Relaxed structures from a DFT study of these cases:
- tricarbonyl(cycloheptatriene)molybdenum adsorbed on a full inhibitor layer of butylphosphonic acid (bound by BuPO3H2 → PC4H10O3* + ½ H2; 5.6 per nm²) on bare TiN(100)
- the reaction Mo(cht)(CO)3 → Mo(cht)(CO)2* + CO* (Mo(cht)(CO)3 = tricarbonyl(cycloheptatriene)molybdenum) at a full inhibitor layer of butylphosphonic acid (bound by BuPO3H2 → PC4H10O3* + ½ H2; 5.6 per nm²) on bare TiN(100)
- the reaction [C4H10O3P]* + Mo(cht)(CO)3 → [C4H10O3P]Mo(cht)(CO)2* + CO (Mo(cht)(CO)3 = tricarbonyl(cycloheptatriene)molybdenum) at a full inhibitor layer of butylphosphonic acid (bound by BuPO3H2 → PC4H10O3* + ½ H2; 5.6 per nm²) on bare TiN(100)
- the reaction Mo(cht)(CO)3 → C10H7MoO3* + H* (by C-H scission, on the surface's metal atoms; Mo(cht)(CO)3 = tricarbonyl(cycloheptatriene)molybdenum) at a full inhibitor layer of butylphosphonic acid (bound by BuPO3H2 → PC4H10O3* + ½ H2; 5.6 per nm²) on bare TiN(100)
- tricarbonyl(cycloheptatriene)molybdenum adsorbed on a full inhibitor layer of butylphosphonic acid (bound by BuPO3H2 → PC4H10O3* + ½ H2; 5.6 per nm²), less one molecule per cell, on bare TiN(100)
- the reaction [C4H10O3P]* + Mo(cht)(CO)3 → [C4H10O3P]Mo(cht)(CO)2* + CO (Mo(cht)(CO)3 = tricarbonyl(cycloheptatriene)molybdenum) at a full inhibitor layer of butylphosphonic acid (bound by BuPO3H2 → PC4H10O3* + ½ H2; 5.6 per nm²), less one molecule per cell, on bare TiN(100)
- the reaction Mo(cht)(CO)3 → C10H7MoO3* + H* (by C-H scission, on the surface's metal atoms; Mo(cht)(CO)3 = tricarbonyl(cycloheptatriene)molybdenum) at a full inhibitor layer of butylphosphonic acid (bound by BuPO3H2 → PC4H10O3* + ½ H2; 5.6 per nm²), less one molecule per cell, on bare TiN(100)
- the reaction Mo(cht)(CO)3 → Mo(cht)(CO)2* + CO* (Mo(cht)(CO)3 = tricarbonyl(cycloheptatriene)molybdenum) at a full inhibitor layer of butylphosphonic acid (bound by BuPO3H2 → PC4H10O3* + ½ H2; 5.6 per nm²), less one molecule per cell, on bare TiN(100)

They can include metastable forms and reference structures, such as a clean host or a free molecule. Learned potentials proposed many of the starting structures, and made any amorphous part.

A slab (C50H108MoN80O33P10Ti80), relaxed in r2SCAN+rVV10 with the first 80 atoms held:
362
Lattice="13.3585 0 0 0 13.3585 0 0 0 35" pbc="T T F"
N 0 0 6
N 6.679 0 6
Ti 4.676 0.668 6
Ti 11.355 0.668 6
N 2.672 1.336 6
N 9.351 1.336 6
Ti 0.668 2.004 6
Ti 7.347 2.004 6
N 5.343 2.672 6
N 12.023 2.672 6
Ti 3.34 3.34 6
Ti 10.019 3.34 6
N 1.336 4.008 6
N 8.015 4.008 6
Ti 6.011 4.676 6
Ti 12.691 4.676 6
N 4.008 5.343 6
N 10.687 5.343 6
Ti 2.004 6.011 6
Ti 8.683 6.011 6
N 0 6.679 6
N 6.679 6.679 6
Ti 4.676 7.347 6
Ti 11.355 7.347 6
N 2.672 8.015 6
N 9.351 8.015 6
Ti 0.668 8.683 6
Ti 7.347 8.683 6
N 5.343 9.351 6
N 12.023 9.351 6
Ti 3.34 10.019 6
Ti 10.019 10.019 6
N 1.336 10.687 6
N 8.015 10.687 6
Ti 6.011 11.355 6
Ti 12.691 11.355 6
N 4.008 12.023 6
N 10.687 12.023 6
Ti 2.004 12.691 6
Ti 8.683 12.691 6
Ti 0 0 8.112
Ti 6.679 0 8.112
N 4.676 0.668 8.112
N 11.355 0.668 8.112
Ti 2.672 1.336 8.112
Ti 9.351 1.336 8.112
N 0.668 2.004 8.112
N 7.347 2.004 8.112
Ti 5.343 2.672 8.112
Ti 12.023 2.672 8.112
N 3.34 3.34 8.112
N 10.019 3.34 8.112
Ti 1.336 4.008 8.112
Ti 8.015 4.008 8.112
N 6.011 4.676 8.112
N 12.691 4.676 8.112
Ti 4.008 5.343 8.112
Ti 10.687 5.343 8.112
N 2.004 6.011 8.112
N 8.683 6.011 8.112
Ti 0 6.679 8.112
Ti 6.679 6.679 8.112
N 4.676 7.347 8.112
N 11.355 7.347 8.112
Ti 2.672 8.015 8.112
Ti 9.351 8.015 8.112
N 0.668 8.683 8.112
N 7.347 8.683 8.112
Ti 5.343 9.351 8.112
Ti 12.023 9.351 8.112
N 3.34 10.019 8.112
N 10.019 10.019 8.112
Ti 1.336 10.687 8.112
Ti 8.015 10.687 8.112
N 6.011 11.355 8.112
N 12.691 11.355 8.112
Ti 4.008 12.023 8.112
Ti 10.687 12.023 8.112
N 2.004 12.691 8.112
N 8.683 12.691 8.112
Ti 4.675 0.671 10.228
Ti 11.356 0.666 10.222
Ti 0.667 2.007 10.228
Ti 7.349 2.002 10.222
Ti 3.341 3.337 10.222
Ti 10.018 3.343 10.228
Ti 6.011 4.679 10.228
Ti 12.692 4.673 10.222
Ti 2.003 6.015 10.228
Ti 8.684 6.009 10.222
Ti 4.677 7.344 10.222
Ti 11.354 7.35 10.228
Ti 0.669 8.68 10.221
Ti 7.347 8.686 10.228
Ti 3.339 10.022 10.228
Ti 10.02 10.017 10.222
Ti 6.013 11.352 10.221
Ti 12.69 11.358 10.228
Ti 2.005 12.688 10.221
Ti 8.683 12.694 10.228
N 0.002 0.002 10.256
N 6.679 0 10.255
N 2.671 1.336 10.255
N 9.353 1.337 10.256
N 5.346 2.673 10.256
N 12.022 2.671 10.256
N 1.338 4.009 10.256
N 8.015 4.007 10.256
N 4.007 5.343 10.255
N 10.689 5.345 10.256
N -0.001 6.679 10.255
N 6.681 6.681 10.256
N 2.674 8.017 10.256
N 9.35 8.015 10.255
N 5.343 9.35 10.255
N 12.025 9.352 10.256
N 1.335 10.686 10.255
N 8.017 10.688 10.256
N 4.01 12.024 10.255
N 10.686 12.022 10.255
N 4.669 0.685 12.303
N 11.361 0.652 12.284
N 0.661 2.021 12.304
N 7.353 1.987 12.284
N 3.346 3.323 12.284
N 10.012 3.356 12.305
N 6.004 4.692 12.305
N 12.697 4.659 12.284
N 1.997 6.028 12.304
N 8.689 5.995 12.284
N 4.682 7.331 12.284
N 11.348 7.364 12.304
N 0.674 8.667 12.283
N 7.341 8.7 12.304
N 3.333 10.036 12.304
N 10.025 10.003 12.284
N 6.018 11.338 12.283
N 12.684 11.372 12.304
N 2.01 12.674 12.283
N 8.676 12.707 12.304
Ti 0 0.003 12.36
Ti 6.684 0.001 12.375
Ti 2.677 1.337 12.375
Ti 9.35 1.339 12.36
Ti 5.343 2.674 12.36
Ti 12.028 2.672 12.377
Ti 1.335 4.01 12.36
Ti 8.02 4.008 12.377
Ti 4.013 5.344 12.376
Ti 10.686 5.346 12.36
Ti 0.005 6.68 12.375
Ti 6.679 6.682 12.36
Ti 2.671 8.018 12.359
Ti 9.356 8.016 12.376
Ti 5.349 9.352 12.375
Ti 12.022 9.354 12.359
Ti 1.341 10.687 12.374
Ti 8.015 10.689 12.36
Ti 4.007 12.025 12.359
Ti 10.693 12.024 12.375
O 2.497 1.21 14.35
O 1.161 10.557 14.35
O 6.5 13.23 14.35
O 0.205 0.097 14.444
O 9.551 1.435 14.444
O 11.844 2.543 14.353
O 5.543 2.77 14.445
O 7.836 3.878 14.353
O 1.536 4.107 14.444
O 3.83 5.215 14.352
O 10.888 5.444 14.443
O 13.182 6.551 14.352
O 6.88 6.778 14.444
O 9.174 7.886 14.352
O 2.872 8.113 14.443
O 5.167 9.221 14.351
O 12.224 9.449 14.442
O 8.218 10.785 14.444
O 10.511 11.896 14.351
O 4.205 12.122 14.441
P 1.314 0.826 15.224
P 10.659 2.163 15.226
P 6.653 3.496 15.227
P 2.646 4.833 15.226
P 11.998 6.17 15.225
P 7.99 7.505 15.225
P 3.983 8.839 15.223
P 13.335 10.177 15.222
P 9.327 11.514 15.224
P 5.315 12.848 15.222
H 8.923 0.254 15.29
H 4.914 1.588 15.291
H 0.907 2.924 15.289
H 10.257 4.262 15.288
H 6.25 5.595 15.291
H 2.242 6.931 15.289
H 11.594 8.268 15.289
H 7.59 9.604 15.29
H 3.578 10.937 15.289
H 12.934 12.276 15.289
O 4.764 0.796 15.891
O 0.759 2.132 15.89
O 10.106 3.472 15.89
O 6.101 4.805 15.893
O 2.093 6.141 15.892
O 11.446 7.478 15.891
O 7.439 8.813 15.892
O 3.43 10.146 15.89
O 12.783 11.483 15.889
O 8.772 12.82 15.89
H 11.32 0.169 16.304
H 7.315 1.5 16.298
H 3.307 2.837 16.3
H 12.656 4.173 16.299
H 8.651 5.508 16.298
H 4.642 6.841 16.295
H 0.639 8.179 16.294
H 9.994 9.519 16.296
H 5.981 10.85 16.282
H 1.977 12.189 16.297
C 11.191 1.202 16.639
C 7.184 2.531 16.638
C 3.178 3.869 16.637
C 12.53 5.205 16.636
C 8.523 6.54 16.635
C 4.516 7.873 16.633
C 0.511 9.21 16.631
C 9.864 10.55 16.634
C 5.85 11.879 16.627
C 1.849 13.221 16.634
H 2.844 0.251 16.862
H 12.187 1.591 16.862
H 8.179 2.921 16.865
H 4.173 4.258 16.862
H 0.168 5.592 16.858
H 9.519 6.928 16.859
H 5.513 8.26 16.854
H 1.507 9.6 16.853
H 10.859 10.942 16.856
H 6.845 12.269 16.852
H 9.315 0.891 17.678
H 5.303 2.224 17.668
H 1.299 3.563 17.671
H 10.654 4.901 17.674
H 6.647 6.231 17.672
H 2.643 7.564 17.674
H 11.998 8.895 17.673
H 7.99 10.238 17.671
H 3.977 11.56 17.672
H 13.32 12.931 17.652
C 10.316 1.267 17.892
C 6.306 2.588 17.889
C 2.302 3.93 17.89
C 11.657 5.27 17.889
C 7.649 6.602 17.888
C 3.645 7.937 17.888
C 12.997 9.274 17.885
C 8.991 10.61 17.888
C 4.981 11.927 17.884
C 0.967 13.285 17.88
H 0.873 0.967 18.21
H 10.206 2.31 18.208
H 6.205 3.628 18.219
H 2.2 4.971 18.214
H 11.553 6.313 18.21
H 7.545 7.644 18.21
H 3.54 8.979 18.207
H 12.886 10.317 18.202
H 8.885 11.652 18.211
H 4.88 12.964 18.223
H 7.076 0.732 18.645
H 5.768 10.068 18.613
H 1.717 11.423 18.645
H 3.07 2.077 18.657
H 12.424 3.421 18.664
H 8.423 4.753 18.659
H 4.42 6.09 18.665
H 0.424 7.434 18.67
H 9.771 8.763 18.655
H 11.099 12.786 18.671
C 10.927 0.452 19.026
C 6.904 1.751 19.015
C 2.903 3.1 19.019
C 12.261 4.446 19.02
C 8.255 5.776 19.018
C 4.254 7.116 19.019
C 0.252 8.46 19.019
C 9.598 9.785 19.017
C 5.602 11.085 18.992
C 1.541 12.443 19.014
H 6.594 11.483 19.23
H 11.916 0.855 19.267
H 7.893 2.146 19.271
H 3.894 3.493 19.267
H 13.255 4.839 19.261
H 9.245 6.174 19.263
H 5.246 7.514 19.258
H 1.242 8.865 19.257
H 10.586 10.187 19.264
H 2.524 12.835 19.299
H 5.053 1.266 20.049
H 13.012 11.986 19.984
H 1.057 2.631 20.061
H 10.419 3.989 20.074
H 6.413 5.305 20.066
H 2.417 6.647 20.079
H 11.772 7.99 20.073
H 7.754 9.31 20.057
H 3.783 10.585 20.069
H 9.094 13.329 20.086
C 0.634 12.399 20.233
C 10.072 0.418 20.285
C 6.033 1.699 20.263
C 2.04 3.061 20.272
C 11.404 4.419 20.277
C 7.394 5.74 20.273
C 3.398 7.088 20.276
C 12.751 8.434 20.274
C 8.735 9.743 20.269
C 4.764 11.029 20.261
H 0.473 0.041 20.644
H 12.578 9.447 20.649
H 9.899 1.427 20.67
H 5.866 2.7 20.67
H 1.879 4.067 20.671
H 11.247 5.427 20.67
H 7.231 6.747 20.668
H 3.231 8.1 20.657
H 8.572 10.747 20.67
H 4.599 12.027 20.672
H 6.498 1.096 21.046
H 5.264 10.43 21.026
H 1.064 11.79 21.03
H 2.506 2.46 21.054
H 11.872 3.823 21.064
H 7.864 5.145 21.059
H 3.873 6.506 21.069
H 13.226 7.855 21.07
H 9.202 9.142 21.053
H 10.555 13.202 21.077
H 1.873 9.817 21.788
O 3.306 0.124 22.313
H 4.034 9.449 22.684
C 1.938 9.729 22.867
H 13.189 9.723 22.971
C 2.689 12.84 23.045
O 12.424 13.191 23.328
C 3.273 9.356 23.458
C 0.743 9.688 23.555
C 0.014 12.635 23.679
H 3.279 8.309 23.788
Mo 1.647 11.725 24.308
C 3.617 10.286 24.595
H 4.607 10.727 24.596
C 0.556 9.749 24.976
H 12.892 9.662 25.324
C 1.751 13.203 25.603
C 2.896 10.38 25.769
C 1.511 10.056 25.957
O 1.773 0.725 26.35
H 3.374 10.86 26.616
H 1.132 10.172 26.965

A slab (C50H108MoN80O33P10Ti80), relaxed in r2SCAN+rVV10 with the first 80 atoms held:
362
Lattice="13.3585 0 0 0 13.3585 0 0 0 35" pbc="T T F"
N 0 0 6
N 6.679 0 6
Ti 4.676 0.668 6
Ti 11.355 0.668 6
N 2.672 1.336 6
N 9.351 1.336 6
Ti 0.668 2.004 6
Ti 7.347 2.004 6
N 5.343 2.672 6
N 12.023 2.672 6
Ti 3.34 3.34 6
Ti 10.019 3.34 6
N 1.336 4.008 6
N 8.015 4.008 6
Ti 6.011 4.676 6
Ti 12.691 4.676 6
N 4.008 5.343 6
N 10.687 5.343 6
Ti 2.004 6.011 6
Ti 8.683 6.011 6
N 0 6.679 6
N 6.679 6.679 6
Ti 4.676 7.347 6
Ti 11.355 7.347 6
N 2.672 8.015 6
N 9.351 8.015 6
Ti 0.668 8.683 6
Ti 7.347 8.683 6
N 5.343 9.351 6
N 12.023 9.351 6
Ti 3.34 10.019 6
Ti 10.019 10.019 6
N 1.336 10.687 6
N 8.015 10.687 6
Ti 6.011 11.355 6
Ti 12.691 11.355 6
N 4.008 12.023 6
N 10.687 12.023 6
Ti 2.004 12.691 6
Ti 8.683 12.691 6
Ti 0 0 8.112
Ti 6.679 0 8.112
N 4.676 0.668 8.112
N 11.355 0.668 8.112
Ti 2.672 1.336 8.112
Ti 9.351 1.336 8.112
N 0.668 2.004 8.112
N 7.347 2.004 8.112
Ti 5.343 2.672 8.112
Ti 12.023 2.672 8.112
N 3.34 3.34 8.112
N 10.019 3.34 8.112
Ti 1.336 4.008 8.112
Ti 8.015 4.008 8.112
N 6.011 4.676 8.112
N 12.691 4.676 8.112
Ti 4.008 5.343 8.112
Ti 10.687 5.343 8.112
N 2.004 6.011 8.112
N 8.683 6.011 8.112
Ti 0 6.679 8.112
Ti 6.679 6.679 8.112
N 4.676 7.347 8.112
N 11.355 7.347 8.112
Ti 2.672 8.015 8.112
Ti 9.351 8.015 8.112
N 0.668 8.683 8.112
N 7.347 8.683 8.112
Ti 5.343 9.351 8.112
Ti 12.023 9.351 8.112
N 3.34 10.019 8.112
N 10.019 10.019 8.112
Ti 1.336 10.687 8.112
Ti 8.015 10.687 8.112
N 6.011 11.355 8.112
N 12.691 11.355 8.112
Ti 4.008 12.023 8.112
Ti 10.687 12.023 8.112
N 2.004 12.691 8.112
N 8.683 12.691 8.112
Ti 4.675 0.672 10.228
Ti 11.356 0.666 10.222
Ti 0.667 2.007 10.228
Ti 7.349 2.002 10.222
Ti 3.341 3.337 10.222
Ti 10.018 3.343 10.228
Ti 6.011 4.679 10.228
Ti 12.692 4.673 10.222
Ti 2.003 6.015 10.228
Ti 8.684 6.009 10.222
Ti 4.677 7.345 10.222
Ti 11.354 7.351 10.228
Ti 0.67 8.68 10.221
Ti 7.347 8.687 10.228
Ti 3.339 10.022 10.228
Ti 10.021 10.017 10.222
Ti 6.013 11.352 10.222
Ti 12.69 11.359 10.228
Ti 2.005 12.688 10.221
Ti 8.683 12.694 10.228
N 0.002 0.002 10.256
N 6.679 0 10.255
N 2.671 1.336 10.255
N 9.353 1.337 10.256
N 5.345 2.673 10.256
N 12.022 2.671 10.256
N 1.338 4.009 10.256
N 8.015 4.007 10.256
N 4.007 5.343 10.255
N 10.689 5.345 10.256
N -0.001 6.679 10.255
N 6.681 6.681 10.256
N 2.674 8.017 10.256
N 9.351 8.015 10.255
N 5.343 9.351 10.255
N 12.025 9.353 10.256
N 1.335 10.686 10.255
N 8.017 10.688 10.256
N 4.01 12.024 10.256
N 10.686 12.022 10.255
N 4.669 0.685 12.304
N 11.361 0.652 12.284
N 0.661 2.021 12.304
N 7.353 1.988 12.284
N 3.346 3.324 12.284
N 10.012 3.357 12.305
N 6.004 4.692 12.305
N 12.697 4.659 12.284
N 1.997 6.028 12.304
N 8.689 5.995 12.284
N 4.682 7.331 12.284
N 11.348 7.364 12.304
N 0.674 8.667 12.283
N 7.341 8.7 12.304
N 3.333 10.036 12.304
N 10.026 10.003 12.284
N 6.018 11.338 12.284
N 12.684 11.372 12.304
N 2.01 12.674 12.283
N 8.676 12.708 12.304
Ti 0 0.003 12.361
Ti 6.685 0.001 12.376
Ti 2.677 1.337 12.375
Ti 9.35 1.339 12.361
Ti 5.343 2.675 12.36
Ti 12.028 2.672 12.377
Ti 1.335 4.011 12.36
Ti 8.02 4.008 12.377
Ti 4.013 5.344 12.377
Ti 10.686 5.346 12.359
Ti 0.005 6.68 12.376
Ti 6.679 6.682 12.36
Ti 2.671 8.018 12.359
Ti 9.356 8.016 12.376
Ti 5.349 9.352 12.375
Ti 12.022 9.354 12.359
Ti 1.342 10.688 12.374
Ti 8.015 10.69 12.36
Ti 4.007 12.025 12.359
Ti 10.693 12.024 12.376
O 1.161 10.557 14.35
O 0.205 0.097 14.445
O 2.497 1.21 14.35
O 9.551 1.435 14.444
O 11.844 2.544 14.352
O 5.542 2.771 14.445
O 7.836 3.879 14.352
O 1.536 4.107 14.445
O 3.83 5.215 14.352
O 10.888 5.444 14.443
O 13.182 6.551 14.352
O 6.881 6.779 14.445
O 9.175 7.887 14.352
O 2.873 8.113 14.443
O 5.167 9.222 14.351
O 12.224 9.449 14.443
O 8.218 10.785 14.445
O 10.512 11.895 14.351
O 4.206 12.122 14.442
O 6.501 13.23 14.35
P 1.314 0.827 15.225
P 10.659 2.165 15.225
P 6.652 3.498 15.227
P 2.646 4.833 15.226
P 11.998 6.17 15.225
P 7.991 7.506 15.225
P 3.983 8.84 15.223
P 13.335 10.176 15.222
P 9.328 11.514 15.225
P 5.316 12.849 15.223
H 8.924 0.253 15.291
H 4.914 1.589 15.291
H 0.907 2.924 15.29
H 10.257 4.264 15.286
H 6.251 5.597 15.29
H 2.243 6.932 15.289
H 11.595 8.269 15.289
H 7.591 9.605 15.291
H 3.579 10.939 15.289
H 12.935 12.275 15.291
O 4.764 0.797 15.891
O 0.759 2.133 15.891
O 10.105 3.474 15.888
O 6.1 4.806 15.892
O 2.094 6.142 15.892
O 11.446 7.478 15.891
O 7.44 8.813 15.892
O 3.431 10.147 15.891
O 12.784 11.483 15.891
O 8.774 12.82 15.891
H 11.32 0.172 16.304
H 7.314 1.502 16.3
H 3.307 2.838 16.301
H 12.657 4.173 16.298
H 8.652 5.508 16.298
H 4.643 6.842 16.295
H 0.64 8.178 16.293
H 9.994 9.518 16.296
H 5.981 10.852 16.285
H 1.977 12.189 16.296
C 11.19 1.204 16.639
C 7.183 2.533 16.638
C 3.178 3.869 16.638
C 12.53 5.205 16.635
C 8.525 6.54 16.635
C 4.518 7.874 16.632
C 0.512 9.209 16.631
C 9.865 10.549 16.634
C 5.851 11.881 16.628
C 1.848 13.22 16.635
H 2.843 0.25 16.864
H 12.185 1.595 16.863
H 8.178 2.923 16.864
H 4.174 4.258 16.862
H 0.169 5.592 16.858
H 9.521 6.928 16.858
H 5.515 8.261 16.853
H 1.508 9.599 16.853
H 10.861 10.94 16.855
H 6.847 12.271 16.851
H 13.315 12.937 17.648
H 9.311 0.899 17.673
H 5.302 2.227 17.67
H 1.3 3.564 17.673
H 10.654 4.9 17.674
H 6.649 6.233 17.673
H 2.645 7.566 17.676
H 12 8.891 17.674
H 7.993 10.237 17.675
H 3.979 11.563 17.676
C 10.313 1.269 17.89
C 6.306 2.591 17.89
C 2.303 3.931 17.891
C 11.658 5.268 17.889
C 7.652 6.602 17.889
C 3.648 7.938 17.888
C 12.999 9.271 17.886
C 8.994 10.61 17.889
C 4.983 11.933 17.886
C 0.964 13.282 17.88
H 0.877 0.962 18.217
H 10.208 2.312 18.21
H 6.205 3.632 18.218
H 2.2 4.974 18.214
H 11.556 6.31 18.213
H 7.549 7.645 18.212
H 3.545 8.98 18.209
H 12.887 10.313 18.203
H 8.888 11.652 18.211
H 4.882 12.97 18.222
H 7.074 0.735 18.648
H 5.771 10.076 18.622
H 1.702 11.41 18.63
H 3.07 2.08 18.662
H 12.426 3.416 18.656
H 8.423 4.752 18.658
H 4.416 6.088 18.664
H 0.429 7.431 18.668
H 9.775 8.764 18.66
H 11.086 12.781 18.66
C 10.918 0.446 19.021
C 6.905 1.756 19.017
C 2.904 3.104 19.022
C 12.262 4.439 19.017
C 8.257 5.775 19.018
C 4.258 7.115 19.017
C 0.256 8.457 19.018
C 9.604 9.788 19.019
C 5.606 11.095 18.996
C 1.53 12.427 19.008
H 6.599 11.493 19.23
H 11.908 0.844 19.264
H 7.895 2.15 19.269
H 3.895 3.498 19.268
H 13.255 4.832 19.26
H 9.248 6.171 19.262
H 5.253 7.508 19.252
H 1.246 8.863 19.256
H 10.593 10.19 19.262
H 2.514 12.811 19.301
H 12.991 11.978 19.964
H 5.056 1.278 20.058
H 1.059 2.636 20.066
H 10.42 3.977 20.068
H 6.415 5.306 20.066
H 2.422 6.663 20.087
H 11.778 7.985 20.075
H 7.763 9.317 20.068
H 3.788 10.605 20.079
H 9.08 13.329 20.073
C 0.618 12.375 20.224
C 10.061 0.409 20.278
C 6.038 1.709 20.267
C 2.041 3.069 20.275
C 11.405 4.405 20.274
C 7.397 5.74 20.273
C 3.408 7.094 20.279
C 12.757 8.428 20.275
C 8.745 9.751 20.275
C 4.772 11.046 20.267
H 0.468 0.012 20.65
H 9.895 1.415 20.671
H 5.875 2.711 20.673
H 1.878 4.075 20.67
H 11.249 5.411 20.673
H 7.236 6.746 20.669
H 3.253 8.107 20.661
H 12.586 9.44 20.654
H 8.585 10.757 20.673
H 4.612 12.046 20.676
H 5.272 10.447 21.033
H 1.037 11.747 21.012
H 6.504 1.107 21.05
H 2.509 2.471 21.059
H 11.873 3.804 21.057
H 7.867 5.143 21.058
H 3.882 6.508 21.07
H 13.233 7.844 21.067
H 9.216 9.153 21.059
H 10.538 13.182 21.066
H 1.894 9.778 21.81
O 3.226 0.127 22.282
H 4.073 9.491 22.698
C 1.969 9.709 22.889
H 13.221 9.627 23.012
C 2.624 12.837 23.022
O 12.333 13.071 23.348
C 3.32 9.388 23.477
C 0.782 9.633 23.588
C 13.307 12.55 23.684
H 3.359 8.348 23.826
Mo 1.619 11.708 24.304
C 3.641 10.346 24.597
H 4.614 10.824 24.582
C 0.605 9.704 25.01
H 12.948 9.583 25.368
C 1.668 13.208 25.575
C 2.927 10.432 25.776
C 1.556 10.06 25.979
O 1.645 0.739 26.311
H 3.392 10.944 26.611
H 1.179 10.177 26.988
